Relaxed structures: Fm-3m TaC(100) on F-43m AlAs(110)

9 cells of TaC(100) on 4 of AlAs(110), with [01-2] along [1-1-1]; the film is strained by +3.9% and −2.1% in the plane and −0.1% along its normal. The learned potential PET-MAD placed the film on the substrate, for up to three pairs of terminations. DFT then relaxed up to 6 Å on each side of the interface, with the rest of the substrate held and the rest of the film rigid, and the same atoms of each slab alone.

The strained slab of Fm-3m TaC(100) alone (54 C and 54 Ta atoms), relaxed in r2SCAN+rVV10:
108
Lattice="8.0146 5.6672 0 -8.0146 5.6672 0 0 0 25.6" pbc="T T F"
C -2.055 1.923 7.185
C 2.398 2.553 7.185
C -4.726 3.812 7.185
C -0.274 4.442 7.185
C 4.179 5.072 7.185
C -7.398 5.701 7.185
C -2.945 6.331 7.185
C 1.507 6.961 7.185
C -1.164 8.85 7.185
Ta 0.172 2.238 7.383
Ta -2.5 4.127 7.383
Ta 1.952 4.757 7.383
Ta 6.405 5.387 7.383
Ta -5.172 6.016 7.383
Ta -0.719 6.646 7.383
Ta 3.733 7.276 7.383
Ta -3.391 8.535 7.383
Ta 1.062 9.165 7.383
C 0.171 2.238 9.447
C -2.5 4.127 9.447
C 1.952 4.757 9.447
C 6.405 5.387 9.447
C -5.172 6.016 9.447
C -0.719 6.646 9.447
C 3.733 7.276 9.447
C -3.391 8.535 9.447
C 1.062 9.165 9.447
Ta -2.055 1.923 9.507
Ta 2.398 2.553 9.507
Ta -4.726 3.813 9.507
Ta -0.274 4.442 9.507
Ta 4.179 5.072 9.507
Ta -7.398 5.702 9.507
Ta -2.945 6.331 9.507
Ta 1.507 6.961 9.507
Ta -1.164 8.85 9.507
C -2.054 1.925 11.71
Ta 0.172 2.24 11.659
C 2.398 2.555 11.71
C -4.726 3.814 11.71
Ta -2.5 4.129 11.659
C -0.273 4.444 11.71
Ta 1.953 4.758 11.659
C 4.179 5.073 11.71
Ta 6.405 5.388 11.659
C -7.397 5.703 11.71
Ta -5.171 6.018 11.659
C -2.945 6.333 11.71
Ta -0.719 6.648 11.659
C 1.508 6.962 11.71
Ta 3.734 7.277 11.659
Ta -3.39 8.537 11.659
C -1.164 8.851 11.71
Ta 1.062 9.166 11.659
Ta -2.055 1.923 13.906
C 0.171 2.238 13.906
Ta 2.398 2.553 13.906
Ta -4.726 3.812 13.906
C -2.5 4.127 13.906
Ta -0.274 4.442 13.906
C 1.952 4.757 13.906
Ta 4.179 5.072 13.906
C 6.405 5.386 13.906
Ta -7.398 5.701 13.906
C -5.171 6.016 13.906
Ta -2.945 6.331 13.906
C -0.719 6.646 13.906
Ta 1.507 6.961 13.906
C 3.734 7.275 13.906
C -3.39 8.535 13.906
Ta -1.164 8.85 13.906
C 1.062 9.165 13.906
C -2.056 1.922 16.148
Ta 0.172 2.238 16.073
C 2.397 2.551 16.148
C -4.727 3.811 16.148
Ta -2.5 4.127 16.073
C -0.275 4.441 16.148
Ta 1.953 4.757 16.073
C 4.178 5.07 16.148
Ta 6.405 5.386 16.073
C -7.399 5.7 16.148
Ta -5.171 6.016 16.073
C -2.946 6.33 16.148
Ta -0.719 6.646 16.073
C 1.506 6.959 16.148
Ta 3.734 7.275 16.073
Ta -3.39 8.535 16.073
C -1.165 8.848 16.148
Ta 1.062 9.164 16.073
Ta -2.052 1.926 18.202
Ta 2.401 2.556 18.202
Ta -4.723 3.815 18.202
Ta -0.271 4.444 18.202
Ta 4.182 5.074 18.202
Ta -7.395 5.704 18.202
Ta -2.942 6.334 18.202
Ta 1.51 6.963 18.202
Ta -1.161 8.852 18.202
C 0.175 2.238 18.414
C -2.497 4.128 18.414
C 1.956 4.757 18.414
C 6.408 5.387 18.414
C -5.168 6.017 18.414
C -0.716 6.646 18.414
C 3.737 7.276 18.414
C -3.387 8.535 18.414
C 1.065 9.165 18.414
